Relaxed structures: In0.5Al0.125Ga0.375Sb/InAs0.5625Sb0.4375 on In0.25Al0.75Sb(001)

Each layer is strained to the substrate's lattice, and an alloy is one quasirandom cell.

Bulk In0.5Al0.125Ga0.375Sb, strained in its (001) plane (2 Al, 6 Ga, 8 In and 16 Sb atoms), relaxed in r2SCAN+rVV10:
32
Lattice="8.8459 0 0 0 8.8459 0 0 0 12.7776" pbc="T T T"
Al 4.462 4.46 0.745
In 4.46 8.81 0.747
In 8.806 8.807 0.75
In 8.811 4.457 0.752
Sb 2.307 4.423 2.286
Sb 2.21 0.001 2.396
Sb 6.541 4.527 2.403
Sb 6.632 8.74 2.51
In 6.604 2.246 4.042
In 2.243 2.251 4.043
In 2.241 6.596 4.042
Ga 6.604 6.596 4.05
Sb 8.747 6.533 5.594
Sb 0 2.312 5.703
Sb 4.523 6.624 5.688
Sb 4.425 2.222 5.797
Ga 4.454 4.456 7.239
Ga 8.81 4.458 7.234
Al 4.456 8.814 7.239
In 8.808 8.81 7.24
Sb 2.21 4.525 8.682
Sb 6.631 4.426 8.785
Sb 2.301 8.746 8.787
Sb 6.539 0.003 8.891
In 2.245 2.246 10.33
Ga 6.607 2.245 10.336
Ga 2.239 6.602 10.323
Ga 6.608 6.606 10.329
Sb 0.001 6.629 11.769
Sb 8.746 2.212 11.874
Sb 4.424 6.541 11.862
Sb 4.53 2.304 11.972

Bulk InAs0.5625Sb0.4375, strained in its (001) plane (9 As, 16 In and 7 Sb atoms), relaxed in r2SCAN+rVV10:
32
Lattice="8.8459 0 0 0 8.8459 0 0 0 12.5953" pbc="T T T"
In 0.101 0.103 0.782
In 0.022 4.328 0.87
In 4.303 8.843 0.901
In 4.413 4.416 0.981
As 2.163 0.033 2.426
Sb 6.663 0.022 2.41
As 2.18 4.394 2.417
As 6.674 4.383 2.419
In 2.12 6.631 3.843
In 2.199 2.22 3.94
In 6.75 6.538 3.963
In 6.637 2.29 4.057
As 0.042 2.226 5.482
As 4.373 2.23 5.472
As 0.059 6.619 5.488
Sb 4.389 6.622 5.487
In 0.085 0.006 6.955
In 0.099 4.418 6.977
In 4.327 0.112 7.054
In 4.312 4.316 7.079
As 2.173 0.038 8.597
Sb 6.662 0.044 8.604
As 2.17 4.388 8.603
Sb 6.66 4.383 8.607
In 2.203 6.625 10.035
In 2.125 2.225 10.15
In 6.624 6.638 10.233
In 6.756 2.212 10.356
As 0.077 2.237 11.839
Sb 4.382 2.227 11.837
Sb 0.052 6.618 11.827
Sb 4.355 6.611 11.835

A superlattice of the two layers (3 Al, 15 As, 7 Ga, 38 In and 33 Sb atoms), relaxed in r2SCAN:
96
Lattice="8.8459 0 0 0 8.8459 0 0 0 38.061" pbc="T T T"
In 8.814 8.831 0.721
In 4.453 0.078 0.801
Al 4.428 4.33 0.77
In 0.003 4.431 0.771
Sb 2.312 4.4 2.344
Sb 2.188 0.017 2.418
Sb 6.543 4.48 2.387
Sb 6.655 8.772 2.514
In 2.252 6.603 4.048
Ga 6.598 6.583 4.008
In 2.227 2.24 4.094
In 6.628 2.249 4.08
Sb 8.74 6.53 5.578
Sb 4.536 6.623 5.684
Sb 4.432 2.211 5.812
Sb 0 2.311 5.755
Ga 4.455 4.454 7.238
Ga 8.809 4.475 7.247
Al 4.463 8.805 7.247
In 8.809 8.792 7.25
Sb 2.213 4.522 8.688
Sb 6.628 4.43 8.791
Sb 2.308 8.738 8.793
Sb 6.541 8.843 8.897
In 2.245 2.241 10.342
Ga 6.604 2.243 10.335
Ga 2.245 6.595 10.328
Ga 6.606 6.606 10.334
Sb 0.001 6.628 11.764
Sb 8.739 2.204 11.875
Sb 4.429 6.534 11.866
Sb 4.535 2.306 11.982
Al 4.479 4.464 13.537
In 8.789 4.457 13.517
In 4.457 8.801 13.521
In 8.803 8.799 13.53
Sb 2.294 4.429 15.029
Sb 6.551 4.536 15.214
Sb 2.211 8.843 15.167
Sb 6.625 8.725 15.285
In 6.604 2.223 16.816
In 2.247 2.268 16.785
In 2.218 6.581 16.801
Ga 6.615 6.612 16.874
Sb 0.016 2.264 18.442
Sb 4.486 6.603 18.448
Sb 8.771 6.584 18.414
Sb 4.411 2.238 18.534
In 0.069 0.004 20.054
In 4.341 8.818 20.143
In 4.45 4.447 20.244
In 8.817 4.418 20.205
Sb 6.659 0.009 21.711
As 2.194 4.428 21.664
As 2.175 8.844 21.651
As 6.652 4.408 21.756
In 2.142 6.636 23.13
In 2.198 2.216 23.157
In 6.639 2.285 23.343
In 6.732 6.554 23.293
As 0.058 2.226 24.739
As 4.357 2.229 24.732
As 0.071 6.624 24.766
Sb 4.379 6.63 24.806
In 0.089 0.012 26.226
In 0.1 4.416 26.245
In 4.321 0.132 26.34
In 4.308 4.304 26.36
As 2.168 0.043 27.873
Sb 6.665 0.049 27.878
As 2.165 4.387 27.879
Sb 6.665 4.382 27.886
In 2.199 6.629 29.302
In 2.118 2.225 29.419
In 6.63 6.643 29.514
In 6.762 2.21 29.636
As 0.085 2.229 31.116
Sb 4.374 2.228 31.095
Sb 0.063 6.634 31.111
Sb 4.347 6.618 31.103
In 0.121 0.113 32.682
In 0.04 4.327 32.723
In 4.284 0.007 32.761
In 4.393 4.414 32.83
As 6.672 4.382 34.223
Sb 6.647 0.035 34.255
As 2.181 0.051 34.344
As 2.179 4.388 34.301
In 2.125 6.625 35.733
In 6.735 6.527 35.757
In 2.216 2.243 35.878
In 6.627 2.315 35.875
As 8.834 2.23 37.345
Sb 4.424 6.542 37.343
As 0.01 6.611 37.309
As 4.435 2.313 37.4
